Relaxed crystal structures

YCd3 (Fm-3m), relaxed in r2SCAN:
{"group": "Fm-3m", "cell": {"a": 7.13}, "sites": [["Y", "4a", 0, 0, 0], ["Cd", "4b", 0.5, 0.5, 0.5], ["Cd", "8c", 0.25, 0.25, 0.25]]}

YPd2Sn (Fm-3m), relaxed in r2SCAN:
{"group": "Fm-3m", "cell": {"a": 6.752}, "sites": [["Y", "4a", 0, 0, 0], ["Sn", "4b", 0.5, 0.5, 0.5], ["Pd", "8c", 0.25, 0.25, 0.25]]}

YPd2Bi (Fm-3m), relaxed in r2SCAN:
{"group": "Fm-3m", "cell": {"a": 6.893}, "sites": [["Y", "4a", 0, 0, 0], ["Bi", "4b", 0.5, 0.5, 0.5], ["Pd", "8c", 0.25, 0.25, 0.25]]}

YZrRh2 (Fm-3m), relaxed in r2SCAN:
{"group": "Fm-3m", "cell": {"a": 6.691}, "sites": [["Y", "4a", 0, 0, 0], ["Zr", "4b", 0.5, 0.5, 0.5], ["Rh", "8c", 0.25, 0.25, 0.25]]}

Y2RhPd (Fm-3m), relaxed in r2SCAN:
{"group": "Fm-3m", "cell": {"a": 6.913}, "sites": [["Rh", "4a", 0, 0, 0], ["Pd", "4b", 0.5, 0.5, 0.5], ["Y", "8c", 0.25, 0.25, 0.25]]}

YPt2Sn (Fm-3m), relaxed in r2SCAN:
{"group": "Fm-3m", "cell": {"a": 6.779}, "sites": [["Y", "4a", 0, 0, 0], ["Sn", "4b", 0.5, 0.5, 0.5], ["Pt", "8c", 0.25, 0.25, 0.25]]}

YMgPt2 (Fm-3m), relaxed in r2SCAN:
{"group": "Fm-3m", "cell": {"a": 6.689}, "sites": [["Y", "4a", 0, 0, 0], ["Mg", "4b", 0.5, 0.5, 0.5], ["Pt", "8c", 0.25, 0.25, 0.25]]}

YRh2Sn (Fm-3m), relaxed in r2SCAN:
{"group": "Fm-3m", "cell": {"a": 6.613}, "sites": [["Y", "4a", 0, 0, 0], ["Sn", "4b", 0.5, 0.5, 0.5], ["Rh", "8c", 0.25, 0.25, 0.25]]}

YScPd2 (Fm-3m), relaxed in r2SCAN:
{"group": "Fm-3m", "cell": {"a": 6.805}, "sites": [["Y", "4a", 0, 0, 0], ["Sc", "4b", 0.5, 0.5, 0.5], ["Pd", "8c", 0.25, 0.25, 0.25]]}

YAu2In (Fm-3m), relaxed in r2SCAN:
{"group": "Fm-3m", "cell": {"a": 6.951}, "sites": [["Y", "4a", 0, 0, 0], ["In", "4b", 0.5, 0.5, 0.5], ["Au", "8c", 0.25, 0.25, 0.25]]}
